Relaxed structures: P63/mmc Mg(0001) on P-3m1 Ta2C(0001)

7 cells of Mg(0001) on 7 of Ta2C(0001), with [5-1-40] along [5-4-10]; the film is strained by −1.2% and −1.2% in the plane and +0.7% along its normal. The learned potential PET-MAD placed the film on the substrate, for up to three pairs of terminations. DFT then relaxed up to 6 Å on each side of the interface, with the rest of the substrate held and the rest of the film rigid, and the same atoms of each slab alone.

The interface (C21Mg35Ta42), relaxed in r2SCAN+rVV10:
98
Lattice="-1.5513 8.0609 0 -6.2052 -5.3739 0 0 0 38.4" pbc="T T F"
Ta -6.204 -1.787 6.552
Ta -3.101 -1.787 6.552
Ta -4.653 0.9 6.552
Ta -1.55 0.9 6.552
Ta -6.204 3.587 6.552
Ta -3.101 3.587 6.552
Ta -1.55 6.274 6.552
C -6.201 -5.37 7.819
C -4.649 -2.683 7.819
C -6.201 0.004 7.819
C -3.098 0.004 7.819
C -4.649 2.691 7.819
C -1.547 2.691 7.819
C -3.098 5.378 7.819
Ta -6.2 -3.579 9.064
Ta -4.649 -0.892 9.064
Ta -1.546 -0.892 9.064
Ta -6.2 1.795 9.064
Ta -3.098 1.795 9.064
Ta -4.649 4.482 9.064
Ta -1.546 4.482 9.064
Ta -6.205 -1.791 11.48
Ta -3.103 -1.791 11.48
Ta -4.654 0.896 11.48
Ta -1.551 0.896 11.48
Ta -6.205 3.583 11.48
Ta -3.103 3.583 11.48
Ta -1.551 6.269 11.48
C -4.654 -2.687 12.732
C -6.205 0 12.732
C -3.103 0 12.732
C 0 0 12.732
C -4.654 2.687 12.732
C -1.551 2.687 12.732
C -3.103 5.374 12.732
Ta -6.205 -3.583 13.984
Ta -4.654 -0.896 13.984
Ta -1.551 -0.896 13.984
Ta -6.205 1.791 13.984
Ta -3.103 1.791 13.984
Ta -4.654 4.478 13.984
Ta -1.551 4.478 13.984
Ta -6.208 -1.792 16.432
Ta -3.105 -1.792 16.431
Ta -4.657 0.894 16.431
Ta -1.554 0.897 16.433
Ta -6.206 3.583 16.431
Ta -3.102 3.582 16.433
Ta -1.553 6.27 16.431
C -4.655 -2.694 17.675
C -6.207 -0.003 17.678
C -3.112 -0.002 17.674
C -0.004 -0.004 17.678
C -4.655 2.687 17.676
C -1.554 2.685 17.685
C -3.1 5.376 17.674
Ta -6.206 -3.597 18.916
Ta -4.66 -0.922 18.92
Ta -1.572 -0.899 18.917
Ta -6.207 1.783 18.908
Ta -3.114 1.778 18.919
Ta -4.645 4.477 18.917
Ta -1.556 4.473 18.918
Mg -4.7 0.808 21.33
Mg -6.132 3.592 21.326
Mg -1.612 6.347 21.322
Mg -6.238 -1.809 21.367
Mg -3.107 -1.802 21.377
Mg -1.556 0.918 21.361
Mg -3.122 3.548 21.363
Mg -5.43 -4.593 24.135
Mg -4.841 -1.46 24.066
Mg -2 -0.423 24.069
Mg -7.257 0.346 24.139
Mg -4.431 1.657 24.141
Mg -1.577 2.702 24.056
Mg -4.071 4.646 24.062
Mg -5.975 -2.914 26.683
Mg -3.094 -1.762 26.683
Mg -5.531 0.157 26.683
Mg -2.65 1.309 26.683
Mg -5.088 3.228 26.683
Mg -2.207 4.38 26.683
Mg -1.764 7.45 26.683
Mg -5.31 -4.58 29.294
Mg -4.866 -1.509 29.294
Mg -1.985 -0.358 29.294
Mg -7.304 0.41 29.294
Mg -4.423 1.562 29.294
Mg -1.542 2.713 29.294
Mg -3.98 4.633 29.294
Mg -5.974 -2.914 31.926
Mg -3.093 -1.762 31.926
Mg -5.531 0.157 31.926
Mg -2.65 1.308 31.926
Mg -5.088 3.228 31.926
Mg -2.207 4.379 31.926
Mg -1.764 7.45 31.926

The strained slab of P63/mmc Mg(0001) alone (Mg35), relaxed in r2SCAN+rVV10:
35
Lattice="-1.5513 8.0609 0 -6.2052 -5.3739 0 0 0 24" pbc="T T F"
Mg -5.999 -2.884 6.717
Mg -3.118 -1.732 6.718
Mg -5.556 0.187 6.718
Mg -2.675 1.338 6.718
Mg -5.112 3.258 6.718
Mg -2.232 4.409 6.718
Mg -1.788 7.481 6.717
Mg -5.344 -4.577 9.396
Mg -4.901 -1.506 9.396
Mg -2.02 -0.355 9.397
Mg -4.458 1.565 9.396
Mg -1.577 2.716 9.396
Mg -4.014 4.635 9.396
Mg -1.133 5.787 9.396
Mg -5.997 -2.902 11.998
Mg -3.116 -1.751 11.998
Mg -5.554 0.169 11.998
Mg -2.673 1.32 11.998
Mg -5.111 3.239 11.998
Mg -2.23 4.391 11.998
Mg -1.786 7.462 11.998
Mg -5.332 -4.568 14.609
Mg -4.889 -1.498 14.609
Mg -2.008 -0.346 14.609
Mg -4.446 1.573 14.609
Mg -1.565 2.725 14.609
Mg -4.002 4.644 14.609
Mg -1.121 5.796 14.609
Mg -5.997 -2.903 17.241
Mg -3.116 -1.751 17.241
Mg -5.553 0.168 17.241
Mg -2.672 1.32 17.241
Mg -5.11 3.239 17.241
Mg -2.229 4.391 17.241
Mg -1.786 7.461 17.241
